Relaxed crystal structures

ThMnB2 (Pnma), relaxed in r2SCAN:
{"group": "Pnma", "cell": {"a": 6.115, "b": 5.359, "c": 6.533}, "sites": [["Th", "4c", 0.0068, 0.25, 0.6555], ["Mn", "4c", 0.1782, 0.25, 0.1776], ["B", "8d", 0.378, 0.0847, 0.4587]]}

CaCoB2 (Pnma), relaxed in r2SCAN:
{"group": "Pnma", "cell": {"a": 5.777, "b": 5.333, "c": 5.981}, "sites": [["Ca", "4c", -0.005, 0.25, 0.6438], ["Co", "4c", 0.1835, 0.25, 0.1966], ["B", "8d", 0.3886, 0.0889, 0.4488]]}
